Relaxed structures from a DFT study of interstitial Cl in amorphous In-Ga oxide (In:Ga = 2:1)

They can include metastable forms and reference structures, such as a clean host or a free molecule. Learned potentials proposed many of the starting structures, and made any amorphous part.

A periodic cell (ClGa24In48O108, charge -1), relaxed in r2SCAN:
181
Lattice="13.2038 0 0 0 13.2038 0 0 0 13.2038" pbc="T T T"
In 4.053 5.511 0.016
O 12.061 0.439 0.085
O 11.011 3.022 0.076
O 0.026 5.683 0.101
In 7.274 9.073 0.109
In 2.414 1.483 0.164
In 5.488 2.492 0.343
In 7.682 5.401 0.293
O 8.892 0.598 0.395
O 9.908 5.451 0.528
Ga 4.714 10.848 0.47
O 5.776 4.458 0.742
O 2.925 10.37 0.704
In 12.384 10.163 0.877
Ga 12.322 2.033 1.038
In 10.28 7.437 1.135
In 10.476 12.658 1.135
O 8.314 3.358 1.175
O 12.161 8.17 1.167
Ga 1.907 11.849 1.197
Ga 2.847 8.623 1.308
O 6.249 0.898 1.448
O 3.565 2.72 1.397
O 6.73 6.54 1.893
In 0.066 6.51 1.953
O 2.705 0.051 2.102
O 3.767 5.394 2.078
In 10.061 4.176 2.239
O 7.352 9.325 2.24
O 0.582 11.115 2.186
O 5.29 11.215 2.171
O 11.014 10.943 2.303
O 11.868 0.632 2.542
O 1.456 8.056 2.454
In 8.059 1.293 2.554
O 11.963 3.164 2.59
Ga 2.797 3.797 2.74
Ga 5.64 5.235 2.686
O 11.392 5.947 2.659
O 4.07 8.495 2.686
O 8.944 12.594 2.699
In 4.922 13.14 2.811
Ga 7.85 7.464 3.038
O 9.58 8.206 2.989
In 8.974 10.544 3.037
O 1.387 5.217 3.099
O 1.445 2.526 3.232
O 8.74 5.66 3.451
O 9.507 2.449 3.552
O 6.598 3.907 3.587
In 3.082 6.785 3.597
In 12.496 12.086 3.612
Ga 2.19 0.948 3.742
In 5.588 9.631 3.653
Ga 11.126 1.651 3.938
O 6.545 0.726 4.095
O 3.942 1.144 4.203
In 0.08 3.88 4.167
O 4.99 6.205 4.169
In 0.769 9.065 4.193
O 3.789 3.811 4.321
In 10.534 6.56 4.494
O 7.003 8.122 4.592
In 5.517 2.521 4.749
O 7.138 10.984 4.707
O 12.609 10.472 4.831
O 1.067 13.136 4.805
Ga 7.954 4.554 4.865
O 12.284 7.904 4.945
O 9.795 10.422 4.972
Cl 4.446 11.634 4.979
O 11.328 13.196 5.035
O 1.918 7.397 5.195
O 12.115 2.481 5.338
O 12.122 5.252 5.296
O 2.131 10.04 5.333
Ga 6.965 12.717 5.477
Ga 11.258 9.358 5.579
Ga 5.686 6.969 5.657
O 9.541 5.024 5.767
O 4.742 8.556 5.758
O 8.553 0.363 5.922
O 7.394 3.039 5.943
In 8.045 9.454 5.912
O 9.769 7.955 6.049
O 1.303 4.389 6.091
O 7.097 5.812 6.131
In 0.338 6.469 6.228
In 3.337 4.248 6.272
In 2.286 11.907 6.288
In 10.037 12.15 6.366
In 12.737 0.712 6.484
Ga 3.076 8.895 6.466
In 11.052 3.962 6.742
O 4.82 2.801 6.805
O 4.62 5.763 6.943
Ga 8.352 1.853 7.116
O 6.078 13.138 7.144
O 11.238 10.225 7.228
O 8.509 11.035 7.33
O 3.035 0.421 7.385
In 8.772 6.586 7.417
O 10.124 2.291 7.537
O 0.672 12.35 7.539
Ga 4.693 1.088 7.622
O 3.143 10.436 7.62
In 6.226 4.422 7.681
O 0.547 1.925 7.833
O 2.483 7.725 7.797
O 7.664 8.464 7.767
Ga 0.922 3.698 7.872
O 11.307 12.965 7.902
O 12.977 7.375 7.97
O 12.605 4.622 8.067
O 10.076 5.146 8.313
O 2.589 4.24 8.492
In 9.69 9.576 8.532
O 7.505 3.06 8.564
O 8.353 0.58 8.673
In 12.511 11.234 8.653
In 3.741 6.332 8.794
In 7.248 11.952 8.787
O 7.408 5.78 8.894
In 1.573 0.47 9.023
Ga 1.138 8.009 9.117
O 5.729 10.467 9.074
In 11.691 6.174 9.244
Ga 3.91 10.662 9.211
In 10.399 1.128 9.329
O 10.022 7.674 9.253
O 4.886 1.646 9.431
Ga 6.768 8.895 9.385
O 5.237 7.693 9.608
O 0.628 9.732 9.603
O 5.029 4.803 9.656
In 8.836 4.451 9.844
O 8.233 10.322 9.922
O 11.105 10.36 9.949
O 3.087 12.307 9.919
In 7.142 1.697 10.065
In 3.579 3.314 10.289
O 2.42 7.065 10.305
O 1.834 2.032 10.438
O 0.144 12.377 10.395
Ga 6.375 6.159 10.519
O 12.12 1.541 10.594
O 9.26 2.552 10.608
O 13.003 7.192 10.598
O 6.577 12.886 10.625
O 7.535 7.826 10.767
O 3.305 9.903 10.776
O 13.003 4.38 10.944
O 10.181 12.906 10.89
In 4.523 0.121 11.002
O 10.288 5.775 10.99
Ga 9.342 7.465 11.096
In 12.28 9.067 11.136
Ga 0.239 2.616 11.234
In 1.627 11.095 11.252
In 9.621 10.905 11.444
O 7.534 4.927 11.464
In 4.093 8.156 11.482
Ga 11.939 13.061 11.548
In 1.223 5.912 11.633
O 2.824 4.55 11.866
O 10.388 8.707 12.015
O 4.06 1.887 12.054
O 6.959 1.863 12.14
O 5.361 6.584 12.057
In 11.518 4.863 12.442
O 0.484 9.84 12.467
In 9.07 2.422 12.662
O 11.243 11.33 12.73
O 5.322 9.354 12.847
O 5.025 12.421 12.831
O 1.916 12.686 12.762
In 7.123 12.894 12.828
O 8.084 10.995 12.926
O 0.616 2.469 13.124
O 2.86 7.39 13.142
O 8.477 7.449 13.177

A periodic cell (ClGa24In48O108, charge -1), relaxed in HSE06:
181
Lattice="13.2038 0 0 0 13.2038 0 0 0 13.2038" pbc="T T T"
O 11.997 0.419 0.04
In 4.064 5.541 0.019
O 0.063 5.753 0.11
In 7.234 9.136 0.15
In 2.4 1.496 0.181
In 7.673 5.454 0.261
In 5.458 2.505 0.365
O 8.874 0.651 0.463
Ga 4.699 10.886 0.475
O 10.091 5.634 0.614
O 5.762 4.466 0.731
O 2.921 10.398 0.726
Ga 12.268 2.022 0.933
In 10.236 7.663 0.905
In 12.41 10.165 0.889
O 8.38 3.59 1.044
In 10.445 12.615 1.13
Ga 1.901 11.876 1.212
O 12.139 8.195 1.308
Ga 2.868 8.648 1.323
O 3.526 2.738 1.414
O 6.239 0.94 1.498
O 6.763 6.519 1.912
In 0.055 6.537 1.967
O 2.67 0.09 2.11
O 3.77 5.405 2.076
In 10.065 4.214 2.207
O 0.579 11.133 2.182
O 5.291 11.242 2.169
O 7.363 9.334 2.255
O 11.035 10.914 2.312
O 11.811 0.529 2.514
O 11.901 3.036 2.504
O 1.471 8.077 2.458
O 8.883 12.439 2.642
In 8.041 1.111 2.653
Ga 5.641 5.233 2.681
O 4.089 8.523 2.699
Ga 2.769 3.817 2.777
In 4.881 13.152 2.821
O 11.655 5.621 2.935
O 9.611 8.18 2.878
Ga 7.903 7.419 3.043
In 9.063 10.424 3.025
O 1.393 5.244 3.114
O 1.403 2.589 3.303
O 9.47 2.378 3.444
O 8.804 5.657 3.472
O 6.599 3.916 3.595
In 3.1 6.799 3.579
In 5.624 9.642 3.649
In 12.478 12.062 3.619
Ga 2.152 1 3.759
Ga 11.12 1.635 3.862
O 6.502 0.681 4.137
In 13.116 3.997 4.053
O 3.919 1.177 4.187
O 4.995 6.222 4.154
In 0.788 9.061 4.209
O 3.805 3.831 4.331
In 10.593 6.486 4.539
O 7.043 8.108 4.578
In 5.508 2.527 4.743
O 12.596 10.441 4.81
O 7.065 10.948 4.796
O 1.058 13.147 4.815
Ga 7.958 4.535 4.864
Cl 4.375 11.639 4.928
O 12.315 7.886 4.959
O 9.783 10.388 4.988
O 11.319 13.186 5.039
O 1.964 7.42 5.176
O 12.068 2.501 5.259
O 2.097 10.038 5.397
O 12.141 5.252 5.495
Ga 6.912 12.677 5.529
Ga 5.7 6.963 5.639
Ga 11.263 9.328 5.587
O 9.544 4.953 5.767
O 4.782 8.561 5.774
O 8.513 0.329 5.93
O 7.377 3.013 5.931
In 8.042 9.444 5.922
O 9.781 7.907 6.013
O 1.322 4.459 6.149
O 7.102 5.799 6.118
In 0.423 6.491 6.209
In 3.335 4.247 6.274
In 2.278 11.913 6.306
In 12.74 0.728 6.439
In 10.025 12.151 6.363
Ga 3.124 8.926 6.483
O 4.811 2.794 6.802
In 11.053 3.927 6.788
O 4.628 5.75 6.941
Ga 8.323 1.836 7.111
O 11.249 10.188 7.24
O 6.05 13.112 7.182
O 8.528 11.027 7.348
O 3.052 0.398 7.404
In 8.776 6.559 7.386
O 10.088 2.273 7.539
O 0.664 12.353 7.546
Ga 4.691 1.097 7.644
O 3.202 10.47 7.622
O 0.615 1.911 7.734
In 6.217 4.418 7.679
O 2.517 7.755 7.801
O 7.708 8.456 7.765
Ga 0.925 3.702 7.869
O 11.302 12.96 7.885
O 13.056 7.236 8.004
O 12.536 4.415 8.239
O 10.064 5.161 8.313
O 2.59 4.247 8.515
In 9.698 9.572 8.539
O 7.473 3.039 8.556
In 12.502 11.238 8.647
O 8.335 0.569 8.68
In 3.747 6.335 8.784
In 7.253 11.944 8.806
O 7.41 5.759 8.862
In 1.581 0.484 8.993
Ga 1.159 8 9.118
O 5.747 10.461 9.102
O 10.099 7.687 9.247
Ga 3.925 10.684 9.229
In 10.377 1.127 9.307
In 11.725 6.107 9.256
O 4.875 1.665 9.449
Ga 6.77 8.878 9.361
O 5.237 7.696 9.6
O 0.609 9.717 9.58
O 5.026 4.818 9.652
In 8.826 4.438 9.828
O 8.257 10.324 9.926
O 3.096 12.322 9.945
O 11.102 10.362 9.971
In 7.138 1.697 10.075
In 3.567 3.338 10.288
O 2.429 7.069 10.301
O 1.82 2.055 10.389
O 0.143 12.374 10.39
O 12.125 1.563 10.531
Ga 6.374 6.161 10.499
O 9.214 2.535 10.603
O 12.999 7.184 10.612
O 6.567 12.902 10.631
O 7.566 7.794 10.687
O 3.284 9.906 10.77
O 10.203 12.915 10.878
In 4.522 0.153 11.016
O 13.026 4.413 10.995
O 10.279 5.743 10.98
Ga 9.358 7.438 11.012
In 12.284 9.056 11.103
Ga 0.234 2.643 11.192
In 1.623 11.11 11.257
O 7.542 4.956 11.443
In 9.61 10.95 11.43
In 4.099 8.171 11.475
Ga 11.955 13.117 11.492
In 1.242 5.927 11.637
O 2.845 4.581 11.869
O 5.362 6.603 12.042
O 10.427 8.597 12.039
O 4.035 1.9 12.072
O 6.936 1.864 12.161
O 0.446 9.864 12.444
In 11.546 4.934 12.462
In 9.051 2.449 12.663
O 5.306 9.398 12.841
O 11.155 11.26 12.791
O 5.031 12.457 12.842
O 1.909 12.695 12.772
In 7.116 12.933 12.849
O 8.057 11.028 12.889
O 0.595 2.427 13.077
O 2.899 7.429 13.149
O 8.379 7.489 13.139
O 11.009 3.059 13.172
